Relaxed surfaces of Li2Ni3MnO6 (C2)

Miller indices refer to the conventional cell with roughly a = 5.1 Å, b = 8.7 Å, c = 5.0 Å, beta = 109.7°. A slab's termination, or an adsorbate's site, needn't be the most stable one. Unless it was free, the lattice is the bulk crystal's, which may come from another functional.

A (131) slab (8 Li, 4 Mn, 12 Ni and 24 O atoms, net moment 4 μB), relaxed in r2SCAN+U with the first 12 atoms held:
48
Lattice="6.4944 0 0 2.6226 7.8903 0 0 0 20.6785" pbc="T T F"
O 1.67 1.699 5.935
Li 3.559 0.996 6.033
Ni 6.267 2.307 6.038
O 4.341 3.149 6
O 6.759 4.298 5.968
O 3.154 5.492 5.988
Li 7.515 6.292 6.026
O 5.501 6.747 6.016
Ni 3.684 7.626 6.024
Ni 2.302 3.586 6.065
Mn 4.99 4.937 6.094
O 5.627 0.353 6.15
O 4.957 4.952 7.936
Mn 5.59 0.326 8.041
Li 1.661 1.663 8.017
O 3.755 0.909 8.065
O 6.145 2.153 8.082
Ni 4.271 2.938 8.06
Li 6.911 4.253 8.074
Ni 2.97 5.592 8.056
O 7.571 6.405 8.076
Ni 5.584 6.923 8.052
O 3.563 7.557 8.058
O 2.354 3.639 8.152
O 5.57 0.329 9.99
Ni 3.622 0.994 10.14
O 1.735 1.798 10.139
O 4.175 2.979 10.109
Mn 2.341 3.604 10.126
O 7.005 4.217 10.112
O 2.931 5.431 10.114
Ni 7.548 6.238 10.124
Li 3.608 7.581 10.113
Ni 6.218 2.292 10.157
Li 4.91 4.883 10.194
O 5.59 6.895 10.182
O 2.326 3.646 12.034
Mn 5.579 6.89 12.049
Ni 2.995 5.608 12.134
Li 5.532 0.413 12.178
O 3.499 0.799 12.191
Ni 1.624 1.596 12.165
O 6.26 2.316 12.185
Li 4.332 2.877 12.164
Ni 6.813 4.239 12.158
O 4.975 5.123 12.241
O 7.418 6.225 12.181
O 3.794 7.459 12.195

A (131) slab with H added as an adsorbate (1 H, 8 Li, 4 Mn, 12 Ni and 24 O atoms, net moment 5 μB), relaxed in r2SCAN+U with the first 12 atoms held:
49
Lattice="6.4944 0 0 2.6226 7.8903 0 0 0 20.6785" pbc="T T F"
O 1.67 1.699 5.935
Li 3.559 0.996 6.033
Ni 6.267 2.307 6.038
O 4.341 3.149 6
O 6.759 4.298 5.968
O 3.154 5.492 5.988
Li 7.515 6.292 6.026
O 5.501 6.747 6.016
Ni 3.684 7.626 6.024
Ni 2.302 3.586 6.065
Mn 4.99 4.937 6.094
O 5.627 0.353 6.15
O 4.954 4.935 7.931
Mn 5.596 0.326 8.034
Li 1.668 1.656 7.996
O 3.551 7.567 8.047
O 3.765 0.941 8.064
O 6.157 2.159 8.082
Ni 4.277 2.943 8.056
Li 6.908 4.264 8.061
Ni 2.972 5.597 8.057
O 7.596 6.405 8.069
Ni 5.594 6.931 8.059
O 2.348 3.637 8.166
O 5.585 0.337 10.006
Ni 3.628 0.984 10.118
Ni 6.213 2.296 10.143
O 4.171 2.979 10.114
Mn 2.338 3.607 10.121
O 7.001 4.21 10.122
Li 4.927 4.994 10.128
O 2.914 5.435 10.127
Ni 7.511 6.247 10.122
O 5.604 6.942 10.089
Li 3.71 7.568 10.068
O 1.747 1.791 10.182
Li 5.834 0.26 11.971
Li 4.392 3.207 12.045
O 2.315 3.641 12.05
Ni 2.968 5.612 12.144
Ni 1.56 1.634 12.19
O 6.2 2.302 12.198
Ni 6.814 4.234 12.158
O 7.429 6.218 12.216
Mn 5.566 6.813 12.208
O 3.768 7.478 12.248
O 3.472 0.87 12.336
O 4.944 5.049 12.267
H 4.095 1.158 13.013

A (131) slab with H added as an adsorbate (1 H, 8 Li, 4 Mn, 12 Ni and 24 O atoms, net moment 5 μB), relaxed in r2SCAN+U with the first 12 atoms held:
49
Lattice="6.4944 0 0 2.6226 7.8903 0 0 0 20.6785" pbc="T T F"
O 1.67 1.699 5.935
Li 3.559 0.996 6.033
Ni 6.267 2.307 6.038
O 4.341 3.149 6
O 6.759 4.298 5.968
O 3.154 5.492 5.988
Li 7.515 6.292 6.026
O 5.501 6.747 6.016
Ni 3.684 7.626 6.024
Ni 2.302 3.586 6.065
Mn 4.99 4.937 6.094
O 5.627 0.353 6.15
O 4.951 4.934 7.935
Mn 5.595 0.325 8.037
Li 1.665 1.656 8.001
O 3.763 0.937 8.064
O 6.155 2.157 8.085
Ni 4.276 2.943 8.057
Li 6.906 4.257 8.066
Ni 2.969 5.594 8.06
O 7.593 6.404 8.076
Ni 5.591 6.927 8.063
O 3.549 7.564 8.051
O 2.346 3.636 8.171
O 5.58 0.336 10.01
Ni 3.621 0.98 10.113
Ni 6.209 2.294 10.148
O 4.167 2.974 10.116
Mn 2.335 3.605 10.128
O 6.995 4.209 10.128
Li 4.924 4.998 10.138
O 2.91 5.433 10.133
Ni 7.506 6.246 10.131
O 5.6 6.945 10.105
Li 3.703 7.554 10.077
O 1.745 1.788 10.186
Li 5.795 0.264 11.994
Li 4.386 3.178 12.055
O 2.312 3.635 12.056
Ni 1.553 1.623 12.193
O 6.203 2.302 12.2
Ni 6.81 4.229 12.163
Ni 2.96 5.605 12.153
O 7.421 6.212 12.228
Mn 5.553 6.807 12.232
O 4.935 5.041 12.28
O 3.754 7.472 12.267
O 3.468 0.859 12.372
H 4.011 1.127 13.122

A (131) slab with H added as an adsorbate (1 H, 8 Li, 4 Mn, 12 Ni and 24 O atoms, net moment 5 μB), relaxed in r2SCAN+U with the first 12 atoms held:
49
Lattice="6.4944 0 0 2.6226 7.8903 0 0 0 20.6785" pbc="T T F"
O 1.67 1.699 5.935
Li 3.559 0.996 6.033
Ni 6.267 2.307 6.038
O 4.341 3.149 6
O 6.759 4.298 5.968
O 3.154 5.492 5.988
Li 7.515 6.292 6.026
O 5.501 6.747 6.016
Ni 3.684 7.626 6.024
Ni 2.302 3.586 6.065
Mn 4.99 4.937 6.094
O 5.627 0.353 6.15
O 4.951 4.934 7.933
Mn 5.587 0.328 8.04
Li 1.671 1.662 7.995
O 3.55 7.564 8.038
O 3.764 0.93 8.071
O 6.154 2.155 8.084
Ni 4.28 2.939 8.064
Li 6.906 4.274 8.072
Ni 2.973 5.595 8.057
O 7.591 6.402 8.085
Ni 5.593 6.921 8.07
O 2.353 3.643 8.168
O 5.6 0.329 10.018
Li 3.675 7.573 9.958
Ni 3.61 0.962 10.15
O 4.178 2.974 10.121
Mn 2.353 3.606 10.114
O 7.013 4.218 10.128
O 2.925 5.45 10.143
Ni 7.514 6.25 10.143
O 5.554 6.911 10.126
O 1.734 1.791 10.152
Ni 6.221 2.299 10.151
Li 4.93 4.98 10.2
O 2.343 3.627 12.04
Li 5.482 0.483 12.08
O 3.509 0.828 12.241
Ni 1.674 1.674 12.17
O 6.289 2.312 12.203
Li 4.369 2.913 12.154
Ni 6.813 4.234 12.163
Ni 2.995 5.53 12.16
O 7.499 6.191 12.238
Mn 5.676 6.873 12.239
O 4.971 5.104 12.313
O 3.689 7.484 12.582
H 3.535 7.558 13.531

A (131) slab with H added as an adsorbate (1 H, 8 Li, 4 Mn, 12 Ni and 24 O atoms, net moment 5 μB), relaxed in r2SCAN+U with the first 12 atoms held:
49
Lattice="6.4944 0 0 2.6226 7.8903 0 0 0 20.6785" pbc="T T F"
O 4.978 5.126 5.935
Li 5.538 0.419 6.009
O 3.501 0.8 5.987
Ni 1.622 1.596 6.021
O 6.258 2.311 6.004
Li 4.328 2.859 6.029
Ni 6.81 4.232 6.026
Ni 2.996 5.597 6.037
O 7.42 6.221 6
O 3.797 7.453 5.975
Mn 5.583 6.889 6.107
O 2.328 3.639 6.157
Ni 3.614 0.988 8.046
O 1.729 1.797 8.048
Ni 6.213 2.292 8.026
O 7.017 4.209 8.047
O 5.595 6.905 7.98
O 4.169 2.962 8.077
Mn 2.348 3.601 8.055
Li 4.902 4.909 8.08
O 2.916 5.432 8.063
Ni 7.545 6.238 8.051
Li 3.616 7.564 8.061
O 5.576 0.332 8.205
Li 6.846 4.263 9.944
O 2.327 3.64 10.047
Mn 5.585 0.326 10.135
O 3.752 0.905 10.126
O 6.15 2.166 10.129
Ni 4.286 2.971 10.125
O 4.99 4.95 10.126
Ni 3.001 5.58 10.126
O 7.58 6.396 10.115
Ni 5.577 6.886 10.132
O 3.553 7.563 10.134
Li 1.664 1.655 10.151
O 5.614 0.349 12.041
Li 3.528 0.92 12.149
Ni 2.373 3.533 12.106
Li 7.557 6.376 12.109
Ni 6.229 2.252 12.166
O 4.362 3.122 12.219
Mn 4.885 4.977 12.219
O 3.048 5.5 12.226
O 5.487 6.781 12.209
Ni 3.673 7.623 12.159
O 1.641 1.699 12.281
O 6.84 4.287 12.577
H 6.954 4.334 13.535

A (131) slab with H added as an adsorbate (1 H, 8 Li, 4 Mn, 12 Ni and 24 O atoms, net moment 5 μB), relaxed in r2SCAN+U with the first 12 atoms held:
49
Lattice="6.4944 0 0 2.6226 7.8903 0 0 0 20.6785" pbc="T T F"
O 1.67 1.699 5.935
Li 3.559 0.996 6.033
Ni 6.267 2.307 6.038
O 4.341 3.149 6
O 6.759 4.298 5.968
O 3.154 5.492 5.988
Li 7.515 6.292 6.026
O 5.501 6.747 6.016
Ni 3.684 7.626 6.024
Ni 2.302 3.586 6.065
Mn 4.99 4.937 6.094
O 5.627 0.353 6.15
O 4.952 4.927 7.931
Mn 5.593 0.324 8.037
Li 1.681 1.646 8.001
O 3.764 0.942 8.07
O 6.157 2.164 8.078
Ni 4.269 2.939 8.061
Li 6.904 4.258 8.056
Ni 2.979 5.598 8.063
O 7.6 6.403 8.075
Ni 5.591 6.929 8.061
O 3.549 7.57 8.051
O 2.343 3.638 8.182
O 5.599 0.351 10.007
Ni 6.203 2.291 10.099
O 4.182 2.976 10.132
Mn 2.341 3.61 10.132
O 2.911 5.435 10.137
Ni 7.509 6.246 10.118
O 5.598 6.901 10.074
Li 3.704 7.565 10.104
Ni 3.611 0.955 10.156
O 1.703 1.808 10.198
O 6.987 4.179 10.161
Li 4.936 5.005 10.181
Li 5.576 0.178 12.03
Li 4.231 3.139 12.084
O 2.332 3.656 12.066
O 3.588 0.837 12.236
Ni 1.754 1.584 12.205
Ni 6.87 4.335 12.191
Ni 3.032 5.643 12.154
O 7.486 6.23 12.204
Mn 5.607 6.905 12.245
O 4.988 5.071 12.314
O 3.771 7.516 12.289
O 6.327 2.346 12.386
H 5.93 2.102 13.23

A (131) slab with H added as an adsorbate (1 H, 8 Li, 4 Mn, 12 Ni and 24 O atoms, net moment 5 μB), relaxed in r2SCAN+U with the first 12 atoms held:
49
Lattice="6.4944 0 0 2.6226 7.8903 0 0 0 20.6785" pbc="T T F"
O 4.978 5.126 5.935
Li 5.538 0.419 6.009
O 3.501 0.8 5.987
Ni 1.622 1.596 6.021
O 6.258 2.311 6.004
Li 4.328 2.859 6.029
Ni 6.81 4.232 6.026
Ni 2.996 5.597 6.037
O 7.42 6.221 6
O 3.797 7.453 5.975
Mn 5.583 6.889 6.107
O 2.328 3.639 6.157
Ni 3.623 0.986 8.044
O 1.73 1.794 8.037
Ni 6.21 2.3 8.029
O 5.596 6.91 7.982
Li 3.61 7.539 8.046
O 4.172 2.958 8.075
Mn 2.345 3.605 8.054
O 7.018 4.207 8.063
Li 4.918 4.899 8.09
O 2.914 5.434 8.058
Ni 7.539 6.232 8.059
O 5.579 0.331 8.213
Li 1.663 1.646 9.98
O 2.337 3.607 10.047
Mn 5.594 0.324 10.144
O 3.75 0.902 10.137
O 6.173 2.148 10.136
Ni 4.286 2.979 10.126
Li 6.842 4.273 10.097
O 4.951 4.966 10.091
Ni 3.01 5.581 10.109
O 7.596 6.404 10.119
Ni 5.584 6.876 10.136
O 3.571 7.598 10.149
O 5.635 0.365 12.068
Li 3.682 0.817 12.11
Ni 2.291 3.696 12.104
Li 7.499 6.224 12.14
Ni 6.162 2.333 12.159
O 4.278 3.126 12.211
Mn 4.98 4.936 12.216
O 3.105 5.533 12.212
O 5.506 6.796 12.211
Ni 3.632 7.506 12.168
O 6.81 4.231 12.271
O 1.669 1.679 12.527
H 1.759 1.686 13.487

A (131) slab (8 Li, 4 Mn, 12 Ni and 24 O atoms, net moment 6 μB), relaxed in r2SCAN+U with the first 12 atoms held:
48
Lattice="6.4944 0 0 2.6226 7.8903 0 0 0 20.6785" pbc="T T F"
O 4.978 5.126 5.935
Li 5.538 0.419 6.009
O 3.501 0.8 5.987
Ni 1.622 1.596 6.021
O 6.258 2.311 6.004
Li 4.328 2.859 6.029
Ni 6.81 4.232 6.026
Ni 2.996 5.597 6.037
O 7.42 6.221 6
O 3.797 7.453 5.975
Mn 5.583 6.889 6.107
O 2.328 3.639 6.157
Ni 3.613 0.986 8.045
O 1.727 1.795 8.046
Ni 6.214 2.3 8.019
O 5.602 6.908 7.984
O 4.17 2.957 8.064
Mn 2.345 3.603 8.054
O 7.017 4.209 8.062
Li 4.912 4.904 8.087
O 2.912 5.437 8.058
Ni 7.541 6.229 8.063
Li 3.621 7.543 8.059
O 5.576 0.327 8.21
O 2.351 3.627 10.039
Mn 5.598 0.336 10.123
O 3.757 0.899 10.134
Li 1.668 1.655 10.112
O 6.153 2.162 10.095
Ni 4.288 2.978 10.104
Li 6.841 4.255 10.067
O 4.96 4.96 10.09
Ni 3.014 5.578 10.123
O 7.603 6.418 10.146
Ni 5.59 6.873 10.141
O 3.562 7.575 10.142
O 5.674 0.478 12.065
Li 3.643 0.917 12.144
Ni 6.232 2.313 12.132
Ni 2.283 3.585 12.093
O 1.518 1.734 12.241
O 4.406 3.038 12.188
O 6.785 4.121 12.239
Mn 4.966 4.91 12.211
O 3.104 5.478 12.224
Li 7.542 6.227 12.15
O 5.528 6.759 12.21
Ni 3.694 7.586 12.162
